Relaxed structures from a DFT study of the aqueous cleavage of the Ti-O bond of Ti(OH)3-OSi(OH)3 (a cluster model of a silicate of Ti) by HCl; 3 further explicit waters, its parts already together

They can include metastable forms and fragments. Learned potentials proposed many of the starting structures.

The reactants' complex (1 Cl, 13 H, 10 O, 1 Si and 1 Ti atoms, singlet), relaxed in B3LYP-D4 in a continuum of water:
26
pbc="F F F"
O 1.249 -2.921 -0.754
Si 0.545 -1.846 0.259
O 1.655 -0.934 1.061
O -0.334 -2.655 1.366
O -0.377 -0.882 -0.674
Ti -1.112 0.749 -1.034
O -0.807 2.013 0.174
O -2.133 1.334 -2.417
O -2.847 0.025 -0.07
Cl -2.373 -0.828 2.826
O 0.616 1.137 -2.169
O 0.14 1.08 2.464
O 2.838 0.793 -0.715
H 1.893 -3.551 -0.397
H 2.182 -0.32 0.494
H -0.986 -2.134 1.898
H -0.421 1.742 1.07
H -2.398 0.798 -3.183
H -3.619 0.614 -0.092
H -2.737 -0.261 0.883
H 0.642 1.988 -2.636
H 1.482 1.043 -1.681
H 0.784 0.425 2.122
H -0.636 0.532 2.722
H 3.601 0.437 -1.199
H 3.153 1.622 -0.317

The products' complex (1 Cl, 13 H, 10 O, 1 Si and 1 Ti atoms, singlet), relaxed in B3LYP-D4 in a continuum of water:
26
pbc="F F F"
O 0.471 -1.409 0.912
Si 1.503 -0.348 1.619
O 2.428 0.409 0.512
O 2.613 -1.074 2.585
O 0.619 0.638 2.571
Ti -0.281 1.372 -2.077
O -0.645 2.382 -0.678
O -1.204 -0.157 -1.999
O 1.519 0.998 -2.001
Cl -0.777 2.464 -4.012
O -1.76 1.508 1.531
O -2.142 -0.904 0.383
O 0.706 -2.288 -1.596
H 0.68 -1.779 0.009
H 2.068 0.64 -0.378
H 2.309 -1.462 3.418
H -1.116 2.138 0.178
H -1.676 -0.469 -1.172
H 1.888 0.279 -2.543
H -0.247 0.983 2.247
H -2.452 1.982 2.017
H -2.152 0.657 1.214
H -2.759 -1.635 0.539
H -1.253 -1.207 0.697
H 0.102 -1.603 -1.95
H 1.558 -2.115 -2.026

An intermediate (1 Cl, 13 H, 10 O, 1 Si and 1 Ti atoms, singlet), relaxed in B3LYP-D4 in a continuum of water:
26
pbc="F F F"
O -1.038 -3.074 -0.344
Si -0.146 -1.718 -0.553
O 1.318 -2.133 -1.162
O -1.047 -0.858 -1.635
O 0.051 -0.87 0.812
Ti 0.016 0.786 1.666
O -0.219 2.009 0.58
O 2.14 0.688 1.571
O -2.029 0.531 2.098
Cl 0.31 1.53 3.883
O 2.739 0.232 -0.984
O 0.469 1.404 -1.966
O -3.241 0.13 -0.197
H -0.739 -3.73 0.303
H 1.988 -1.412 -1.145
H -0.611 -0.023 -1.936
H 3.609 0.44 -1.358
H 2.643 1.437 1.929
H -2.262 -0.16 2.739
H 2.467 0.542 0.636
H 2.078 0.774 -1.481
H -2.561 0.344 1.26
H 0.189 1.79 -1.098
H 0.364 2.105 -2.627
H -3.947 -0.535 -0.202
H -2.54 -0.23 -0.789

An intermediate (1 Cl, 13 H, 10 O, 1 Si and 1 Ti atoms, singlet), relaxed in B3LYP-D4 in a continuum of water:
26
pbc="F F F"
O 2.972 1.007 1.01
Si 1.65 0.142 1.418
O 0.983 1.01 2.618
O 2.037 -1.386 1.823
O 0.573 0.018 0.154
Ti -0.379 -1.64 -0.761
O 0.444 -2.767 0.12
O 0.522 -1.303 -2.361
O -1.965 -0.719 0.294
Cl -2.16 -2.883 -1.725
O -1.705 0.57 2.64
O -0.043 1.117 -3.463
O -0.253 2.134 -0.984
H 3.627 0.608 0.418
H 0.01 0.891 2.746
H 1.553 -2.082 1.314
H -2.042 0.041 3.383
H 1.408 -1.656 -2.534
H -1.857 -0.243 1.163
H -0.872 1.038 -3.958
H -2.233 1.386 2.649
H -2.837 -1.143 0.296
H 0.162 0.199 -3.149
H 0.355 2.884 -0.89
H -0.207 1.868 -1.944
H 0.258 0.906 -0.276
